Relaxed structures: Fm-3m CsF(100) on P21/c As2Se3(010)

3 cells of CsF(100) on 1 of As2Se3(010), with [011] along [100]; the film is strained by +2.4% and −4.0% in the plane and +0.5% along its normal. The learned potential PET-MAD placed the film on the substrate, for up to three pairs of terminations. DFT then relaxed up to 6 Å on each side of the interface, with the rest of the substrate held and the rest of the film rigid, and the same atoms of each slab alone.

The strained slab of Fm-3m CsF(100) alone (21 Cs and 21 F atoms), relaxed in r2SCAN+rVV10:
42
Lattice="4.3063 0 0 -0.1093 12.1222 0 0 0 32" pbc="T T F"
Cs 2.743 3.789 6.974
Cs 2.708 7.827 6.981
Cs 2.662 11.871 6.976
F 0.601 1.769 7.094
F 0.573 5.81 7.091
F 0.529 9.852 7.099
F 2.749 3.8 9.938
F 2.703 7.84 9.94
F 2.672 11.881 9.941
Cs 0.614 1.769 10.023
Cs 0.57 5.814 10.015
Cs 0.54 9.856 10.021
F 0.608 1.764 13.022
Cs 2.743 3.784 13.022
F 0.572 5.805 13.022
Cs 2.707 7.825 13.022
F 0.535 9.845 13.022
Cs 2.67 11.866 13.022
Cs 0.608 1.764 16.012
F 2.743 3.784 16.012
Cs 0.572 5.805 16.012
F 2.707 7.825 16.012
Cs 0.535 9.845 16.012
F 2.67 11.866 16.012
F 0.608 1.764 19.002
Cs 2.743 3.784 19.002
F 0.572 5.805 19.002
Cs 2.707 7.825 19.002
F 0.535 9.845 19.002
Cs 2.67 11.866 19.002
Cs 0.615 1.773 21.999
Cs 0.579 5.814 21.999
Cs 0.542 9.854 21.999
F 2.743 3.796 22.069
F 2.707 7.836 22.069
F 2.67 11.877 22.069
F 0.603 1.767 24.91
F 0.566 5.807 24.91
F 0.53 9.848 24.91
Cs 2.74 3.787 25.026
Cs 2.704 7.828 25.026
Cs 2.668 11.869 25.026
